Relaxed structures from a DFT study of these cases:
- pseudomorphic Mo on bare cubic TaN(100)
- Mo (Im-3m)

They can include metastable forms and reference structures, such as a clean host or a free molecule. Learned potentials proposed many of the starting structures, and made any amorphous part.

Whole layers (MoN3Ta3, net moment 1.1 μB), relaxed in r2SCAN+rVV10 with the first 2 atoms held:
7
Lattice="3.1022 0 0 0 3.1022 0 0 0 26.5" pbc="T T F"
Ta 0 0 2
N 1.551 1.551 2
Ta 1.551 1.551 4.112
N 0 0 4.265
N 1.551 1.551 6.301
Ta 0 0 6.613
Mo 1.551 1.551 8.371

Whole layers (MoN3Ta3), relaxed in r2SCAN+rVV10 with the first 2 atoms held:
7
Lattice="3.1022 0 0 0 3.1022 0 0 0 26.5" pbc="T T F"
Ta 0 0 2
N 1.551 1.551 2
N 0 0 4.171
Ta 1.551 1.551 4.161
N 1.551 1.551 6.326
Ta 0 0 6.916
Mo 0 0 9.319

Whole layers (MoN3Ta3), relaxed in r2SCAN+rVV10 with the first 2 atoms held:
7
Lattice="3.1022 0 0 0 3.1022 0 0 0 26.5" pbc="T T F"
Ta 0 0 2
N 1.551 1.551 2
N 0 0 4.024
Ta 1.551 1.551 4.289
Ta 0 0 6.391
N 1.551 1.551 7.126
Mo 0 1.551 8.548

Whole layers (MoN3Ta3), relaxed in PBEsol with the first 2 atoms held:
7
Lattice="3.1022 0 0 0 3.1022 0 0 0 26.5" pbc="T T F"
Ta 0 0 2
N 1.551 1.551 2
Ta 1.551 1.551 4.115
N 0 0 4.217
N 1.551 1.551 6.287
Ta 0 0 6.513
Mo 1.551 1.551 8.304

Whole layers (MoN3Ta3), relaxed in rev-vdW-DF2 with the first 2 atoms held:
7
Lattice="3.1022 0 0 0 3.1022 0 0 0 26.5" pbc="T T F"
Ta 0 0 2
N 1.551 1.551 2
Ta 1.551 1.551 4.131
N 0 0 4.264
N 1.551 1.551 6.332
Ta 0 0 6.6
Mo 1.551 1.551 8.394

Whole layers (MoN3Ta3), relaxed in RPBE with the first 2 atoms held:
7
Lattice="3.1022 0 0 0 3.1022 0 0 0 26.5" pbc="T T F"
Ta 0 0 2
N 1.551 1.551 2
Ta 1.551 1.551 4.145
N 0 0 4.324
N 1.551 1.551 6.399
Ta 0 0 6.702
Mo 1.551 1.551 8.501

Whole layers (Mo2N3Ta3), relaxed in r2SCAN+rVV10 with the first 2 atoms held:
8
Lattice="3.1022 0 0 0 3.1022 0 0 0 26.5" pbc="T T F"
Ta 0 0 2
N 1.551 1.551 2
Ta 1.551 1.551 4.098
N 0 0 4.294
N 1.551 1.551 6.322
Ta 0 0 6.642
Mo 1.551 1.551 8.492
Mo 0 0 9.895

Whole layers (Mo2N3Ta3, net moment 0.6 μB), relaxed in r2SCAN+rVV10 with the first 2 atoms held:
8
Lattice="3.1022 0 0 0 3.1022 0 0 0 26.5" pbc="T T F"
Ta 0 0 2
N 1.551 1.551 2
Ta 1.551 1.551 4.146
N 0 0 4.203
N 1.551 1.551 6.346
Ta 0 0 6.814
Mo 0 0 9.387
Mo 1.551 1.551 10.71

Whole layers (Mo2N3Ta3, net moment 0.9 μB), relaxed in r2SCAN+rVV10 with the first 2 atoms held:
8
Lattice="3.1022 0 0 0 3.1022 0 0 0 26.5" pbc="T T F"
Ta 0 0 2
N 1.551 1.551 2
N 0 0 4.029
Ta 1.551 1.551 4.338
Ta 0 0 6.399
N 1.551 1.551 6.696
Mo 0 1.551 8.844
Mo 1.551 0 10.2

Whole layers (Mo2N3Ta3), relaxed in PBEsol with the first 2 atoms held:
8
Lattice="3.1022 0 0 0 3.1022 0 0 0 26.5" pbc="T T F"
Ta 0 0 2
N 1.551 1.551 2
Ta 1.886 1.889 4.078
N 0.345 0.348 4.326
N 1.859 1.863 6.304
Ta 0.303 0.306 6.571
Mo 1.87 1.874 8.447
Mo 0.321 0.325 9.832

Whole layers (Mo2N3Ta3), relaxed in rev-vdW-DF2 with the first 2 atoms held:
8
Lattice="3.1022 0 0 0 3.1022 0 0 0 26.5" pbc="T T F"
Ta 0 0 2
N 1.551 1.551 2
Ta 1.936 1.938 4.211
N 0.394 0.396 4.7
N 1.933 1.935 6.559
Ta 0.378 0.381 6.869
Mo 1.935 1.938 8.769
Mo 0.387 0.39 10.174

Whole layers (Mo2N3Ta3), relaxed in RPBE with the first 2 atoms held:
8
Lattice="3.1022 0 0 0 3.1022 0 0 0 26.5" pbc="T T F"
Ta 0 0 2
N 1.551 1.551 2
Ta 1.898 1.896 4.268
N 0.346 0.343 4.843
N 1.892 1.89 6.715
Ta 0.34 0.337 7.027
Mo 1.893 1.89 8.959
Mo 0.344 0.342 10.385

Whole layers (Mo2N3Ta3), relaxed in r2SCAN+rVV10 with the first 2 atoms held:
8
Lattice="3.1022 0 0 0 3.1022 0 0 0 26.5" pbc="T T F"
Ta 0 0 2
N 1.551 1.551 2
Ta 1.953 1.954 4.119
N 0.411 0.412 4.494
N 1.945 1.945 6.397
Ta 0.389 0.389 6.714
Mo 1.95 1.95 8.588
Mo 0.401 0.401 9.983

Whole layers (Mo3N3Ta3, net moment 0.8 μB), relaxed in r2SCAN+rVV10 with the first 2 atoms held:
9
Lattice="3.1022 0 0 0 3.1022 0 0 0 26.5" pbc="T T F"
Ta 0 0 2
N 1.551 1.551 2
Ta 1.551 1.551 4.105
N 0 0 4.285
N 1.551 1.551 6.31
Ta 0 0 6.633
Mo 1.551 1.551 8.457
Mo 0 0 10.04
Mo 1.551 1.551 11.488

Whole layers (Mo3N3Ta3, net moment 0.2 μB), relaxed in r2SCAN+rVV10 with the first 2 atoms held:
9
Lattice="3.1022 0 0 0 3.1022 0 0 0 26.5" pbc="T T F"
Ta 0 0 2
N 1.551 1.551 2
N 3.101 0 4.037
Ta 1.55 1.551 4.281
Ta 3.097 3.101 6.369
N 1.547 1.55 7.081
Mo 3.099 1.55 8.713
Mo 1.547 3.101 10.384
Mo 3.096 1.55 11.769

Whole layers (Mo3N3Ta3), relaxed in PBEsol with the first 2 atoms held:
9
Lattice="3.1022 0 0 0 3.1022 0 0 0 26.5" pbc="T T F"
Ta 0 0 2
N 1.551 1.551 2
Ta 1.554 1.554 4.106
N 0.003 0.003 4.245
N 1.554 1.554 6.295
Ta 0.003 0.003 6.554
Mo 1.554 1.554 8.402
Mo 0.003 0.003 9.97
Mo 1.554 1.554 11.399

Whole layers (Mo3N3Ta3), relaxed in rev-vdW-DF2 with the first 2 atoms held:
9
Lattice="3.1022 0 0 0 3.1022 0 0 0 26.5" pbc="T T F"
Ta 0 0 2
N 1.551 1.551 2
Ta 1.2 1.2 4.121
N 2.741 2.741 4.418
N 1.197 1.197 6.377
Ta 2.753 2.753 6.68
Mo 1.19 1.19 8.532
Mo 2.742 2.742 10.112
Mo 1.193 1.193 11.567

Whole layers (Mo3N3Ta3), relaxed in RPBE with the first 2 atoms held:
9
Lattice="3.1022 0 0 0 3.1022 0 0 0 26.5" pbc="T T F"
Ta 0 0 2
N 1.551 1.551 2
Ta 1.19 1.19 4.26
N 2.735 2.735 4.8
N 1.182 1.182 6.685
Ta 2.736 2.736 6.999
Mo 1.183 1.183 8.892
Mo 2.734 2.734 10.479
Mo 1.188 1.188 11.972

Whole layers (Mo3N3Ta3, net moment 0.8 μB), relaxed in r2SCAN+rVV10 with the first 2 atoms held:
9
Lattice="3.1022 0 0 0 3.1022 0 0 0 26.5" pbc="T T F"
Ta 0 0 2
N 1.551 1.551 2
Ta 1.94 1.94 4.106
N 0.398 0.398 4.432
N 1.941 1.941 6.361
Ta 0.384 0.384 6.682
Mo 1.946 1.946 8.519
Mo 0.395 0.395 10.09
Mo 1.942 1.942 11.544

Whole layers (Mo3N3Ta3, net moment 0.8 μB), relaxed in r2SCAN+rVV10 with the first 2 atoms held:
9
Lattice="3.1022 0 0 0 3.1022 0 0 0 26.5" pbc="T T F"
Ta 0 0 2
N 1.551 1.551 2
Ta 1.162 1.162 4.105
N 2.704 2.704 4.43
N 1.161 1.161 6.359
Ta 2.717 2.717 6.68
Mo 1.156 1.156 8.516
Mo 2.707 2.707 10.088
Mo 1.159 1.159 11.542
